Relaxed structures from a DFT study of these cases:
- an O vacancy with added 2 H near the interface of amorphous SiO2 on amorphous InGaZnO4
- an O vacancy near the interface of amorphous SiO2 on amorphous InGaZnO4

They can include metastable forms and reference structures, such as a clean host or a free molecule. Learned potentials proposed many of the starting structures, and made any amorphous part.

A periodic cell (Ga20H2In20O149Si35Zn20, charge +4), relaxed in r2SCAN:
246
Lattice="11 0 0 0 11 0 0 0 26.3236" pbc="T T T"
O 4.301 7.562 0.035
O 4.184 2.667 0.123
O 6.252 4.411 0.14
O 7.748 10.026 0.101
Si 9.397 9.96 0.053
O 9.988 0.467 0.26
O 6.784 1.85 0.457
O 1.509 7.83 0.484
O 2.599 0.003 0.719
Ga 6.321 0.1 0.711
H 1.034 4.725 0.868
O 9.538 6.125 0.921
Zn 8.819 1.909 0.991
In 0.849 0.919 1.135
In 5.358 6.088 1.073
O 6.772 7.543 1.11
O 9.978 9.02 1.248
O 0.936 4.867 1.841
O 8.592 3.691 1.922
In 8.641 7.545 2.106
Ga 0.782 8.702 2.123
O 5.874 10.765 2.42
O 0.126 2.289 2.544
Ga 10.324 4.038 2.458
O 4.258 5.609 2.702
Zn 4.416 9.541 2.807
Zn 2.547 4.715 2.928
O 0.607 10.537 2.864
O 8.51 1.058 2.976
O 5.62 3.035 3.018
O 2.514 8.695 2.968
H 1.645 2.591 3.081
Zn 7.542 2.756 3.29
O 10.718 7.659 3.285
O 2.533 2.857 3.456
Zn 7.487 10.494 3.596
O 7.986 8.649 3.721
O 6.967 5.751 3.837
Ga 5.485 4.67 3.88
O 3.642 10.946 3.918
Zn 3.477 7.246 3.952
In 5.061 1.359 4.081
O 10.127 4.791 4.105
Ga 1.993 10.304 4.145
In 10.344 0.988 4.181
O 5.016 8.309 4.319
Zn 0.391 6.166 4.394
O 2.273 5.886 4.544
Zn 6.74 7.459 4.917
In 9.706 8.513 4.998
O 6.451 0.167 5.168
O 1.323 0.898 5.25
Ga 2.383 2.39 5.271
O 7.004 3.259 5.328
In 8.383 4.881 5.301
O 4.619 4.864 5.485
O 9.547 10.483 5.525
O 9.608 2.348 5.574
O 1.517 9.358 5.641
O 4.115 2.158 5.843
O 8.504 6.934 5.835
Zn 5.133 9.573 5.837
O 0.044 7.173 6.097
O 1.568 3.746 6.204
In 7.822 1.42 6.311
Ga 2.893 5.129 6.266
Zn 10.705 3.395 6.785
Ga 5.343 3.63 6.762
Ga 1.564 7.946 6.775
O 6.157 8.13 6.923
O 3.889 10.382 7.006
O 9.367 4.831 7.244
O 2.798 6.701 7.22
In 1.758 10.838 7.231
Ga 9.785 6.71 7.438
O 5.981 1.98 7.553
Zn 9.686 10.345 7.557
Ga 4.461 0.941 7.725
O 6.473 4.907 7.679
O 3.717 4.192 7.794
O 7.688 10.802 7.857
O 9.19 8.443 7.96
Ga 7.392 8.931 8.022
Zn 5.507 6.565 8.138
O 0.037 0.441 8.215
O 8.597 2.294 8.215
O 2.736 1.408 8.34
O 1.567 8.927 8.367
Ga 7.849 3.99 8.591
Ga 2.447 3.202 8.666
O 0.23 6.399 8.732
O 0.559 3.421 8.805
Ga 6.962 1.129 9.184
Zn 10.228 1.821 9.278
In 2.289 7.033 9.401
O 4.409 7.51 9.411
O 5.121 0.417 9.493
Ga 10.707 4.909 9.623
O 8.854 4.965 9.83
O 6.93 8.771 9.795
O 6.813 2.965 9.891
In 4.902 9.402 10.09
Zn 0.94 9.564 10.133
O 3.325 3.06 10.382
Zn 5.186 3.737 10.598
O 6.108 5.582 10.732
O 3.148 5.68 10.727
O 7.691 0.438 10.754
O 2.943 10.036 10.84
O 10.356 10.354 10.781
In 3.112 1.063 10.952
In 8.462 9.446 11.086
O 9.787 2.298 11.169
O 1.393 7.964 11.175
O 0.357 4.929 11.342
Ga 7.887 5.699 11.28
Ga 4.664 6.499 11.422
Zn 2.201 4.218 11.572
O 8.877 7.188 11.722
In 7.745 2.28 11.77
O 1.293 1.602 11.882
Ga 10.65 0.806 11.957
O 4.814 8.315 12.031
O 5.664 2.487 12.248
Zn 10.158 3.893 12.541
In 0.276 6.799 12.495
O 7.937 4.321 12.55
In 2.728 8.859 12.804
O 3.555 1.118 13.035
O 7.646 9.362 13.013
O 4.601 5.478 13.113
O 5.892 0.035 13.425
O 2.284 6.785 13.44
O 9.896 10.932 13.415
Si 5.085 1.445 13.456
O 2.386 4.099 13.492
Ga 5.807 9.038 13.539
Zn 8.565 7.724 13.658
O 10.448 8.313 13.705
O 1.365 10.145 13.694
O 10.341 5.46 13.783
O 10.73 2.573 13.883
In 6.169 4.048 13.945
Si 3.155 5.489 13.947
O 8.158 1.942 13.964
In 1.852 2.041 13.985
Zn 7.829 0.024 14.06
Si 10.863 9.811 14.157
O 6.611 7.527 14.365
O 4.129 9.108 14.467
O 5.24 2.378 14.73
Si 9.438 2.446 14.877
Si 9.775 5.341 15.294
O 9.033 3.91 15.431
O 3.441 5.55 15.52
O 8.67 6.554 15.45
O 6.43 5.127 15.576
Si 7.006 6.59 15.643
O 10.452 9.96 15.727
O 1.978 1.9 15.963
Si 4.104 9.599 16.043
O 9.809 1.499 16.122
O 5.463 10.479 16.167
O 7.953 10.764 16.262
O 10.944 5.438 16.367
O 2.793 10.442 16.393
Si 9.568 10.979 16.614
O 4.495 3.632 16.983
Si 3.617 4.963 17.024
O 6.635 7.281 17.033
Si 2.45 0.88 17.1
O 4.249 8.378 17.062
Si 6.573 0.094 17.152
O 6.331 1.669 17.382
O 2.135 4.623 17.598
Si 0.662 5.267 17.796
O 3.779 1.329 17.929
Si 4.973 2.419 17.907
Si 5.245 7.39 17.868
O 4.413 6.015 17.971
O 1.296 0.665 18.216
O 9.837 10.768 18.171
O 0.83 6.787 18.344
O 6.669 10.365 18.583
O 10.739 4.373 18.803
Si 10.985 0.451 19.113
O 5.787 7.985 19.28
O 5.301 3.01 19.378
O 10.344 1.852 19.605
O 2.881 8.091 19.563
Si 1.602 7.108 19.715
Si 6.049 9.509 19.8
Si 10.642 3.359 20.065
O 2.162 5.68 20.226
O 4.572 10.009 20.268
O 0.285 10.497 20.374
O 0.594 7.862 20.74
Si 5.046 3.732 20.777
O 5.294 5.339 20.762
Si 3.597 8.843 20.819
O 1.038 3.36 20.862
O 6.971 9.608 21.12
O 9.541 3.814 21.198
Si 2.159 4.429 21.229
O 3.515 3.565 21.266
Si 0.831 9.349 21.361
O 4.44 7.748 21.692
O 2.413 9.517 21.692
O 6.018 3.061 21.875
Si 5.26 6.39 21.99
O 6.82 6.575 22.391
O 1.91 5.146 22.67
Si 6.993 10.11 22.667
O 6.378 0.607 22.848
Si 9.334 3.607 22.78
O 0.061 9.413 22.773
Si 6.647 2.178 23.041
O 8.242 2.467 23.122
O 9.151 7.589 23.128
O 8.571 10.217 23.054
O 4.503 5.721 23.29
Si 8.027 6.47 23.427
Si 9.653 9.101 23.439
O 8.756 4.988 23.5
O 10.725 3.237 23.578
O 6.271 9.073 23.663
Si 3.009 5.371 23.806
O 5.968 2.688 24.451
O 3.125 3.911 24.538
O 3.211 1.032 24.706
O 2.512 6.614 24.739
O 7.5 6.584 24.982
O 2.861 9.306 25.034
Si 0.056 3.502 25.14
O 9.886 9.183 25.057
Si 2.971 2.525 25.311
O 0.569 4.96 25.505
In 6.332 8.423 25.541
Si 2.802 7.844 25.735
Si 3.412 10.705 25.666
O 1.326 2.496 25.787
O 9.655 3.227 25.946
Si 5.759 2.897 26.026
O 4.999 10.398 25.992
In 8.326 4.892 26.135
Zn 0.123 6.604 26.287

A periodic cell (Ga20H2In20O149Si35Zn20, charge +4), relaxed in r2SCAN:
246
Lattice="11 0 0 0 11 0 0 0 26.3236" pbc="T T T"
Si 9.438 9.955 0.034
O 4.092 2.728 0.108
O 6.176 4.447 0.115
O 7.78 10.036 0.139
O 10.091 0.433 0.211
Zn 0.465 6.269 0.172
O 4.433 7.605 0.165
O 6.643 1.902 0.605
O 1.634 7.751 0.611
O 2.616 0.003 0.746
Ga 6.335 0.092 0.741
Zn 9.111 1.943 1.004
H 1.309 4.079 1.056
O 9.718 5.92 1.096
O 7.004 7.373 1.058
In 0.922 1.006 1.183
In 5.444 6.095 1.242
O 10.04 8.996 1.212
O 1.045 4.793 1.659
O 8.421 3.751 1.763
In 8.811 7.507 2.126
Ga 0.813 8.761 2.12
Ga 10.168 4.261 2.249
O 10.801 2.377 2.298
O 5.882 10.712 2.447
Zn 7.176 2.581 2.618
O 4.254 5.617 2.796
Zn 4.333 9.655 2.831
O 0.575 10.616 2.847
O 8.398 1.056 2.899
H 3.444 2.652 2.951
Zn 2.477 4.827 2.982
O 2.511 8.786 3.039
O 5.376 2.956 3.117
O 2.584 2.919 3.322
O 10.752 7.724 3.306
Zn 7.488 10.454 3.597
O 7.999 8.609 3.694
O 3.528 0.169 3.798
O 6.916 5.664 3.814
Ga 5.445 4.597 4.012
O 10.064 4.882 3.954
Zn 3.49 7.295 3.981
In 10.235 1.135 4.088
Ga 1.934 10.409 4.159
O 5.029 8.352 4.346
In 5.112 1.297 4.369
Zn 0.335 6.185 4.423
O 2.227 5.977 4.554
Zn 6.752 7.405 4.853
In 9.664 8.556 5.028
Ga 2.332 2.437 5.14
O 1.211 0.995 5.196
In 8.37 4.73 5.218
O 6.503 0.081 5.254
O 9.484 10.575 5.438
O 9.473 2.514 5.497
O 6.764 3.302 5.481
O 4.544 4.928 5.567
O 1.462 9.443 5.658
O 8.491 6.851 5.76
O 3.993 2.195 5.917
Zn 5.127 9.473 5.949
O 1.475 3.806 6.029
O 0.016 7.217 6.088
In 7.77 1.481 6.325
Ga 2.807 5.152 6.288
Zn 10.688 3.389 6.79
Ga 5.285 3.663 6.831
Ga 1.515 8.014 6.788
O 3.844 10.441 6.941
O 6.163 8.111 6.981
O 9.317 4.816 7.229
O 2.725 6.74 7.231
In 1.703 10.908 7.225
Ga 9.727 6.69 7.373
Zn 9.638 10.411 7.477
O 5.901 1.968 7.622
Ga 4.407 0.923 7.81
O 3.593 4.198 7.815
O 6.386 4.908 7.808
O 9.175 8.484 7.81
O 7.662 10.826 7.884
Ga 7.393 8.957 8.046
O 10.951 0.578 8.076
O 8.559 2.315 8.202
Zn 5.511 6.586 8.199
O 1.542 8.996 8.378
O 2.691 1.37 8.467
Ga 7.824 4.009 8.603
O 0.174 6.43 8.709
Ga 2.419 3.184 8.752
O 0.538 3.44 8.785
Ga 6.935 1.134 9.206
Zn 10.178 1.834 9.291
In 2.269 7.039 9.393
O 4.384 7.532 9.43
O 5.099 0.387 9.55
Ga 10.688 4.937 9.609
O 8.839 4.969 9.842
O 6.964 8.762 9.823
O 6.817 2.957 9.926
In 4.926 9.383 10.157
Zn 0.968 9.568 10.178
O 3.341 3.061 10.431
Zn 5.199 3.743 10.628
O 3.132 5.689 10.733
O 10.371 10.401 10.739
O 7.685 0.44 10.771
O 6.102 5.59 10.765
O 2.951 10.018 10.898
In 3.125 1.05 10.982
In 8.485 9.47 11.117
O 9.783 2.304 11.175
O 1.389 7.951 11.177
O 0.352 4.93 11.327
Ga 7.886 5.704 11.3
Ga 4.646 6.486 11.45
Zn 2.195 4.229 11.593
O 8.89 7.19 11.733
In 7.743 2.276 11.797
O 1.304 1.618 11.889
Ga 10.663 0.823 11.964
O 4.83 8.295 12.059
O 5.664 2.485 12.278
Zn 10.156 3.894 12.536
In 0.273 6.794 12.493
O 7.934 4.321 12.566
In 2.736 8.853 12.834
O 7.66 9.36 13.039
O 3.558 1.113 13.067
O 4.591 5.464 13.129
O 5.897 0.028 13.437
O 9.899 10.919 13.395
Si 5.089 1.437 13.484
O 2.369 4.107 13.514
O 2.284 6.786 13.455
Ga 5.826 9.024 13.559
Zn 8.577 7.715 13.671
O 10.46 8.31 13.709
O 1.369 10.15 13.695
O 10.335 5.455 13.774
O 10.73 2.564 13.876
O 8.165 1.936 13.983
In 1.855 2.046 14.001
In 6.165 4.043 13.967
Si 3.149 5.489 13.97
Zn 7.828 0.022 14.093
Si 10.867 9.81 14.157
O 6.625 7.502 14.365
O 4.152 9.093 14.48
O 5.249 2.366 14.76
Si 9.45 2.444 14.887
Si 9.791 5.34 15.294
O 9.054 3.909 15.444
O 3.456 5.551 15.536
O 8.685 6.55 15.464
O 6.449 5.115 15.597
Si 7.021 6.58 15.655
O 10.457 9.962 15.725
O 1.992 1.911 15.977
O 9.833 1.497 16.127
Si 4.13 9.595 16.051
O 5.494 10.467 16.18
O 10.983 5.448 16.337
O 7.973 10.769 16.278
O 2.821 10.451 16.363
Si 9.589 10.98 16.627
O 4.505 3.632 17.005
Si 3.629 4.965 17.043
O 6.645 7.285 17.035
Si 2.479 0.875 17.094
O 4.259 8.377 17.074
Si 6.593 0.093 17.174
O 6.35 1.669 17.398
O 2.143 4.639 17.608
Si 0.676 5.305 17.783
O 3.805 1.318 17.928
Si 4.99 2.417 17.925
Si 5.258 7.391 17.877
O 4.43 6.015 17.984
O 1.337 0.616 18.204
O 9.865 10.77 18.181
O 0.839 6.841 18.294
O 6.692 10.364 18.602
O 10.734 4.429 18.784
Si 0.025 0.462 19.106
O 5.802 7.983 19.285
O 5.309 2.997 19.4
O 10.425 1.893 19.535
O 2.886 8.135 19.545
Si 1.592 7.17 19.676
Si 6.063 9.504 19.814
Si 10.631 3.4 20.035
O 2.137 5.735 20.176
O 4.588 10.015 20.273
O 0.312 10.556 20.401
O 0.582 7.922 20.697
Si 5.01 3.728 20.789
O 5.314 5.325 20.777
Si 3.608 8.85 20.82
O 0.968 3.49 20.919
O 9.444 3.747 21.107
O 6.971 9.575 21.14
O 3.457 3.609 21.207
Si 2.138 4.527 21.224
Si 0.846 9.384 21.367
O 4.446 7.74 21.679
O 2.43 9.52 21.702
O 5.894 3.019 21.933
Si 5.292 6.396 21.99
O 6.85 6.604 22.367
O 1.984 5.308 22.645
Si 9.279 3.55 22.696
Si 7 10.083 22.685
O 0.082 9.441 22.779
O 6.337 0.559 22.86
O 9.188 7.594 23.037
O 8.583 10.222 23.028
Si 6.586 2.132 23.058
O 8.172 2.441 23.08
O 4.568 5.736 23.311
O 8.766 4.96 23.372
Si 8.097 6.452 23.353
Si 9.663 9.098 23.412
O 10.662 3.111 23.477
O 6.315 9.039 23.705
Si 3.072 5.378 23.813
O 3.132 3.842 24.377
O 5.959 2.606 24.505
O 3.166 1.008 24.718
O 2.673 6.516 24.916
O 7.624 6.561 24.935
Si 0.017 3.539 24.996
O 9.836 9.159 25.03
O 0.435 5.052 25.113
O 2.905 9.257 25.116
Si 2.937 2.528 25.25
In 6.446 8.37 25.571
Si 3.43 10.697 25.691
O 1.311 2.598 25.759
O 9.67 3.285 25.897
Si 2.918 7.81 25.852
Si 5.686 2.925 26.046
O 5.023 10.441 25.989
In 8.313 4.935 26.14

A periodic cell (Ga20H2In20O149Si35Zn20, charge +2), relaxed in r2SCAN:
246
Lattice="11 0 0 0 11 0 0 0 26.3236" pbc="T T T"
O 6.435 4.41 0.011
Si 9.258 9.826 0.043
O 4.342 2.631 0.141
O 7.628 9.953 0.065
O 9.818 0.414 0.166
O 6.861 1.814 0.277
O 1.349 7.527 0.535
Zn 8.795 2.132 0.647
Zn 0.243 5.824 0.641
Ga 6.307 0.133 0.695
In 5.274 5.928 0.833
O 9.287 5.901 1.042
O 2.499 10.825 1.034
O 6.564 7.517 1.112
O 9.809 8.954 1.278
In 1.887 1.964 1.749
H 3.054 10.668 1.906
In 8.44 7.372 2.14
Ga 0.609 8.494 2.116
O 0.838 4.715 2.212
O 8.909 3.117 2.251
O 6.209 10.926 2.474
O 4.352 5.391 2.584
O 2.308 8.309 2.944
Ga 10.503 3.619 2.956
Zn 2.631 4.441 2.983
O 5.948 2.893 3.14
O 0.361 2.001 3.198
O 10.55 7.281 3.166
O 3.571 10.736 3.223
Zn 5.099 9.48 3.264
O 0.422 10 3.343
Zn 7.76 2.467 3.621
O 3.073 2.616 3.551
Zn 3.511 7.041 3.688
Ga 5.637 4.598 3.752
O 8.04 8.595 3.805
In 4.921 1.254 3.917
O 7.119 5.704 3.898
Zn 7.445 10.389 4.034
Ga 2.154 9.865 4.068
Zn 0.502 5.951 4.248
O 5.056 7.944 4.349
O 8.561 0.864 4.434
O 10.24 4.444 4.621
O 2.408 5.673 4.559
In 10.698 0.636 4.67
In 9.919 8.403 4.851
O 5.78 10.605 5.032
Zn 6.83 7.415 5.051
O 1.805 0.555 5.324
Ga 2.589 2.206 5.315
O 4.839 4.651 5.419
In 8.335 4.988 5.535
O 7.302 3.154 5.572
O 2.667 9.042 5.665
O 4.351 1.938 5.9
O 8.671 7.019 5.93
O 0.253 7.041 6.012
O 10.678 9.916 5.963
Zn 4.815 9.165 6.08
Ga 3.192 5.027 6.218
O 1.9 3.596 6.34
O 10.268 1.858 6.398
In 8.142 1.412 6.545
Zn 10.898 3.682 6.487
Ga 1.818 7.733 6.641
Ga 5.631 3.505 6.724
O 6.217 7.94 6.981
In 1.931 10.575 7.249
O 9.495 4.832 7.349
O 2.976 6.48 7.276
O 8.144 10.506 7.354
Ga 9.997 6.707 7.482
O 6.184 1.81 7.619
O 6.682 4.926 7.582
O 4.177 10.148 7.641
Ga 4.534 0.95 7.672
Zn 10.006 9.938 7.797
O 4.053 4.004 7.879
Ga 7.506 8.877 7.922
O 2.749 1.372 8.026
O 1.561 8.706 8.218
O 9.219 8.185 8.321
Ga 2.431 3.119 8.422
Zn 5.729 6.599 8.418
O 8.559 2.293 8.505
O 0.35 0.068 8.583
Zn 10.438 1.744 8.553
Ga 7.957 4.073 8.676
O 0.394 6.243 8.718
O 0.589 3.36 8.75
In 2.301 6.994 9.405
O 4.345 7.632 9.45
Ga 6.742 1.5 9.461
Ga 10.775 4.792 9.64
O 6.83 9.154 9.619
O 4.97 0.753 9.677
In 4.736 9.62 9.797
O 6.611 3.339 9.915
Zn 4.829 4.128 9.88
O 8.947 4.985 9.945
Zn 0.917 9.707 10.079
O 3.124 3.054 10.213
O 6.276 6.121 10.413
O 3.465 5.572 10.562
O 7.64 0.717 10.834
O 2.834 10.158 10.763
O 10.277 10.374 10.893
In 3.119 1.167 11.016
In 8.334 9.655 10.983
O 1.383 8.03 11.076
O 0.523 5.035 11.307
Ga 7.917 5.882 11.256
Ga 4.766 6.739 11.325
O 9.75 2.54 11.401
Zn 2.329 4.276 11.512
O 8.936 7.35 11.683
Ga 10.557 0.933 11.884
In 7.731 2.63 11.872
O 1.253 1.664 11.965
O 4.771 8.528 11.994
O 5.673 2.507 12.303
In 0.141 6.952 12.369
Zn 10.547 3.883 12.589
O 7.593 4.644 12.577
In 2.696 8.962 12.739
O 7.591 9.514 12.913
O 4.561 5.734 13.043
O 3.571 1.129 13.073
O 2.442 4.19 13.437
O 2.188 6.894 13.359
O 9.901 0.093 13.451
Si 5.089 1.546 13.513
Ga 5.754 9.206 13.518
O 5.908 0.147 13.634
Zn 8.518 7.913 13.595
O 10.242 5.536 13.652
O 10.417 8.43 13.707
O 1.361 10.22 13.715
Zn 7.88 0.198 13.944
In 5.943 4.235 13.893
Si 3.106 5.645 13.869
In 1.878 2.068 14.017
O 8.194 2.126 14.026
O 10.83 2.725 14.113
Si 10.843 9.929 14.151
O 6.591 7.713 14.343
O 4.063 9.219 14.468
O 5.099 2.544 14.753
Si 9.454 2.594 14.973
Si 9.752 5.494 15.198
O 8.633 6.687 15.383
O 9.074 4.069 15.529
O 6.361 5.285 15.538
O 3.411 5.675 15.45
Si 6.971 6.733 15.594
O 10.427 10.072 15.725
O 2.014 2.02 16.001
Si 4.034 9.681 16.045
O 9.731 1.599 16.213
O 0.005 5.726 16.172
O 5.397 10.53 16.236
O 7.913 10.804 16.318
O 2.744 10.539 16.458
Si 9.52 0.053 16.628
O 4.387 3.726 16.949
Si 3.582 5.099 16.962
O 6.61 7.431 16.997
O 4.157 8.428 17.039
Si 2.443 0.996 17.145
Si 6.531 0.17 17.166
O 6.304 1.761 17.307
O 2.092 4.877 17.577
Si 0.6 5.496 17.647
Si 4.965 2.533 17.842
Si 5.213 7.492 17.825
O 4.431 6.09 17.93
O 3.783 1.432 17.97
O 9.849 10.811 18.176
O 1.271 0.845 18.257
O 0.681 6.967 18.32
O 10.616 4.553 18.535
O 6.574 10.506 18.642
Si 10.901 0.673 19.072
O 5.402 3.176 19.269
O 5.699 8.083 19.26
O 10.137 2.072 19.358
O 2.699 8.204 19.567
Si 1.34 7.335 19.731
Si 10.412 3.586 19.811
Si 5.94 9.597 19.814
O 4.453 10.072 20.283
O 1.719 5.976 20.515
O 0.177 10.913 20.465
O 3.204 3.716 20.597
Si 4.803 3.845 20.59
O 0.313 8.252 20.585
O 0.722 3.548 20.736
O 9.232 4.125 20.817
O 5.093 5.434 20.759
Si 3.417 8.954 20.818
Si 1.922 4.509 21.139
O 6.849 9.655 21.149
Si 0.659 9.652 21.335
O 4.16 7.814 21.716
O 2.249 9.692 21.663
O 5.398 3.063 21.862
Si 5.027 6.483 21.98
O 6.577 6.842 22.258
Si 9.006 3.831 22.387
O 7.915 2.668 22.577
O 6.169 0.692 22.735
O 2 4.726 22.746
O 10.886 9.656 22.747
Si 6.809 10.206 22.683
Si 6.371 2.278 22.847
O 8.983 7.776 22.903
O 8.373 10.355 23.135
O 10.375 3.449 23.161
O 8.436 5.173 23.198
Si 7.823 6.707 23.224
O 4.398 5.754 23.314
Si 9.497 9.236 23.396
O 6.053 9.22 23.7
Si 2.941 5.315 23.902
O 5.971 2.782 24.335
O 2.271 6.642 24.577
Si 10.769 3.605 24.732
O 7.4 6.802 24.813
O 3.12 4.13 25.015
O 9.776 9.18 25.003
O 2.96 1.038 25.096
O 1.041 2.697 25.161
O 10.814 5.16 25.197
O 2.648 9.285 25.259
O 9.335 3.17 25.486
Si 2.719 2.624 25.649
In 6.104 8.46 25.556
In 8.489 5.147 25.655
Si 2.567 7.72 25.746
H 10.485 0.667 25.832
Si 5.831 2.923 25.916
Si 3.262 10.656 25.894
O 4.132 7.388 26.215
O 4.867 10.347 26.179

A periodic cell (Ga20H2In20O149Si35Zn20, charge +2), relaxed in r2SCAN:
246
Lattice="11 0 0 0 11 0 0 0 26.3236" pbc="T T T"
O 6.355 4.432 0.004
O 4.218 7.467 0.005
O 7.596 9.912 0.024
Si 9.252 9.892 0.072
O 6.72 1.852 0.344
O 9.719 0.395 0.391
O 1.407 7.578 0.547
Zn 8.757 2.041 0.631
Ga 6.314 0.1 0.681
Zn 0.283 5.9 0.698
O 2.515 10.71 0.837
In 5.318 5.978 0.961
O 6.654 7.508 1.099
O 9.309 5.833 1.159
O 9.803 8.895 1.247
In 0.699 1.111 1.342
H 3.018 10.727 1.756
Ga 0.552 8.577 2.121
In 8.472 7.404 2.159
O 8.912 2.994 2.294
O 0.814 4.784 2.26
O 6.184 10.903 2.456
O 4.267 5.352 2.599
Ga 10.416 3.748 2.93
Zn 2.566 4.314 2.992
O 2.156 8.319 3.052
O 0.501 10.324 3.095
O 3.523 10.727 3.102
O 5.871 2.877 3.154
O 10.505 7.394 3.227
Zn 5.043 9.48 3.228
H 1.337 2.302 3.563
Zn 7.69 2.437 3.64
O 2.944 2.592 3.725
Zn 3.404 7.025 3.692
O 0.364 2.34 3.783
Ga 5.542 4.57 3.787
O 7.951 8.578 3.848
In 4.766 1.265 3.871
O 7.022 5.673 3.935
Ga 2.13 9.948 4.057
Zn 7.36 10.395 4.067
Zn 0.469 6 4.228
O 4.97 7.928 4.29
O 8.531 0.837 4.458
O 10.091 4.583 4.595
O 2.347 5.644 4.575
In 10.642 0.6 4.768
Zn 6.707 7.382 5.032
In 9.747 8.316 4.972
O 5.652 10.603 4.994
O 1.802 0.532 5.369
Ga 2.588 2.196 5.519
O 4.783 4.651 5.463
O 7.238 3.105 5.591
In 8.209 4.974 5.603
O 2.64 9.047 5.658
O 10.742 9.819 5.885
O 4.382 1.938 5.955
O 8.537 6.989 6.041
O 0.179 7 6.054
Zn 4.746 9.162 6.066
Ga 3.129 5.038 6.231
Zn 10.822 3.676 6.329
O 10.213 1.842 6.457
O 1.832 3.623 6.452
In 8.086 1.38 6.581
Ga 1.758 7.733 6.611
Ga 5.574 3.465 6.739
O 6.135 7.931 6.974
O 8.178 10.377 7.141
O 2.934 6.501 7.273
In 1.947 10.538 7.282
O 9.469 4.771 7.361
Ga 9.97 6.637 7.547
O 6.666 4.886 7.58
Ga 4.515 0.938 7.717
O 6.176 1.759 7.676
Zn 10.022 9.876 7.747
O 4.144 10.139 7.671
O 4.03 4.001 7.919
Ga 7.49 8.831 7.876
O 2.718 1.402 7.964
O 1.505 8.675 8.213
O 9.207 8.159 8.338
Zn 5.682 6.574 8.399
Zn 10.426 1.732 8.546
O 8.526 2.241 8.547
Ga 2.388 3.131 8.469
O 0.32 0.031 8.552
Ga 7.944 4.034 8.688
O 0.372 6.185 8.755
O 0.571 3.29 8.891
In 2.27 6.982 9.395
O 4.318 7.624 9.45
Ga 6.701 1.496 9.519
O 6.829 9.224 9.56
O 4.921 0.749 9.716
Ga 10.752 4.739 9.69
In 4.721 9.607 9.813
O 6.588 3.34 9.939
Zn 4.803 4.118 9.89
O 8.922 4.975 9.95
Zn 0.881 9.702 10.083
O 3.116 3.035 10.244
O 6.261 6.136 10.397
O 3.436 5.564 10.562
O 2.8 10.156 10.762
O 7.604 0.717 10.886
O 10.256 10.401 10.891
In 8.32 9.659 10.968
In 3.095 1.158 11.061
O 1.357 8.027 11.071
Ga 7.895 5.886 11.25
O 0.505 5.039 11.345
Ga 4.744 6.737 11.307
O 9.727 2.556 11.429
Zn 2.306 4.269 11.523
O 8.918 7.356 11.672
Ga 10.537 0.95 11.898
In 7.713 2.643 11.901
O 1.234 1.675 11.998
O 4.764 8.538 11.966
O 5.647 2.522 12.319
In 0.121 6.959 12.374
Zn 10.525 3.896 12.617
O 7.567 4.662 12.583
In 2.679 8.962 12.725
O 7.583 9.518 12.9
O 4.544 5.747 13.03
O 3.553 1.132 13.11
O 2.435 4.199 13.45
O 2.172 6.905 13.358
O 9.891 0.101 13.463
Si 5.077 1.552 13.529
Ga 5.75 9.215 13.491
O 5.905 0.158 13.626
Zn 8.503 7.916 13.585
O 10.217 5.553 13.665
O 10.396 8.438 13.715
O 1.35 10.215 13.707
Zn 7.875 0.198 13.947
In 5.913 4.246 13.894
Si 3.095 5.66 13.864
In 1.861 2.092 14.041
O 8.18 2.13 14.042
O 10.814 2.747 14.137
Si 10.836 9.935 14.156
O 6.569 7.71 14.314
O 4.064 9.235 14.434
O 5.091 2.548 14.771
Si 9.434 2.611 14.989
Si 9.721 5.505 15.207
O 3.417 5.7 15.44
O 8.61 6.705 15.379
O 9.034 4.085 15.534
O 6.341 5.295 15.535
Si 6.95 6.743 15.574
O 10.443 10.097 15.736
O 1.976 2.036 16.026
Si 4.039 9.698 16.008
O 9.73 1.63 16.234
O 10.964 5.723 16.191
O 5.405 10.542 16.221
O 7.923 10.834 16.276
O 2.752 10.561 16.407
Si 9.526 0.079 16.627
O 4.381 3.75 16.951
Si 3.572 5.122 16.952
O 6.596 7.451 16.971
O 4.146 8.44 16.991
Si 6.543 0.2 17.13
Si 2.441 0.992 17.136
O 6.299 1.788 17.286
O 2.075 4.878 17.536
Si 0.596 5.52 17.652
Si 4.955 2.546 17.83
Si 5.201 7.52 17.795
O 4.409 6.123 17.92
O 3.782 1.438 17.951
O 9.832 10.84 18.181
O 1.297 0.777 18.264
O 0.708 7.026 18.256
O 10.636 4.595 18.596
O 6.642 10.542 18.602
Si 10.93 0.634 19.087
O 5.707 8.138 19.211
O 5.368 3.167 19.27
O 10.252 2.068 19.414
O 2.752 8.33 19.475
Si 1.458 7.368 19.632
Si 5.991 9.645 19.768
Si 10.52 3.586 19.856
O 1.996 5.954 20.193
O 4.515 10.168 20.228
O 0.186 10.811 20.448
Si 4.956 3.888 20.631
O 0.452 8.152 20.635
O 0.889 3.599 20.695
O 5.228 5.49 20.658
Si 3.492 9.031 20.744
O 3.38 3.739 20.927
O 9.382 4.048 20.945
Si 2.047 4.62 21.079
O 6.902 9.663 21.097
Si 0.732 9.592 21.346
O 4.295 7.886 21.585
O 2.328 9.714 21.64
O 5.775 3.183 21.821
Si 5.169 6.562 21.863
O 6.724 6.833 22.212
Si 9.183 3.785 22.522
O 1.907 5.194 22.591
Si 6.895 10.201 22.636
O 6.278 0.707 22.689
O 8.123 2.607 22.808
O 10.987 9.606 22.77
Si 6.54 2.277 22.884
O 9.092 7.757 22.956
O 8.464 10.338 23.058
O 4.479 5.877 23.184
Si 7.934 6.68 23.232
O 10.572 3.437 23.305
O 8.565 5.148 23.258
Si 9.579 9.24 23.423
O 6.136 9.21 23.646
Si 3.045 5.342 23.706
O 3.317 3.814 24.22
O 5.974 2.718 24.346
O 2.477 6.388 24.814
O 7.448 6.768 24.807
O 3.008 0.968 24.896
Si 10.886 3.664 24.888
O 9.793 9.243 25.03
O 2.742 9.176 25.101
Si 2.899 2.591 25.186
O 10.874 5.233 25.267
O 1.274 2.886 25.394
In 6.169 8.443 25.513
O 9.458 3.219 25.624
In 8.522 5.157 25.729
Si 3.312 10.576 25.733
Si 2.658 7.676 25.789
Si 5.756 2.954 25.909
O 4.91 10.365 26.052
O 4.151 2.781 26.315
